Relaxed structures: Pm-3m FeCo(110) on F-43m BP(110)

4 cells of FeCo(110) on 3 of BP(110), with [001] along [1-1-2]; the film is strained by −2.0% and −2.0% in the plane and +2.2% along its normal. The learned potential PET-MAD placed the film on the substrate, for up to three pairs of terminations. DFT then relaxed up to 6 Å on each side of the interface, with the rest of the substrate held and the rest of the film rigid, and the same atoms of each slab alone.

The strained slab of Pm-3m FeCo(110) alone (24 Co and 24 Fe atoms), relaxed in r2SCAN+rVV10:
48
Lattice="3.201 4.527 0 -6.4021 4.527 0 0 0 24" pbc="T T F"
Fe -0.001 2.181 6.929
Fe -3.203 4.444 6.928
Fe 1.599 4.444 6.928
Fe -1.602 6.708 6.929
Co -2.402 2.181 7.059
Co -5.604 4.444 7.059
Co -0.802 4.444 7.059
Co -4.002 6.708 7.059
Co -0.802 1.049 8.988
Co -4.003 3.313 8.988
Fe -1.602 3.312 8.967
Co 0.798 3.313 8.988
Fe -4.803 5.576 8.967
Co -2.403 5.576 8.988
Fe -0.002 5.576 8.967
Fe -3.203 7.839 8.967
Co -2.402 2.18 11.008
Fe -0.002 2.18 11.004
Co -5.603 4.444 11.008
Fe -3.202 4.444 11.004
Co -0.801 4.444 11.008
Fe 1.6 4.444 11.004
Co -4.003 6.707 11.008
Fe -1.602 6.707 11.004
Co -0.802 1.049 13.021
Co -4.003 3.312 13.021
Fe -1.602 3.312 13.021
Co 0.799 3.312 13.021
Fe -4.803 5.576 13.021
Co -2.402 5.576 13.021
Fe -0.002 5.576 13.021
Fe -3.203 7.839 13.021
Co -2.402 2.18 15.064
Fe -0.002 2.18 15.064
Co -5.603 4.444 15.064
Fe -3.203 4.444 15.064
Co -0.802 4.444 15.064
Fe 1.599 4.444 15.064
Co -4.003 6.707 15.064
Fe -1.602 6.708 15.064
Co -0.802 1.049 17.108
Co -4.003 3.312 17.108
Fe -1.602 3.312 17.108
Co 0.799 3.312 17.108
Fe -4.803 5.576 17.108
Co -2.402 5.576 17.108
Fe -0.002 5.576 17.108
Fe -3.203 7.839 17.108
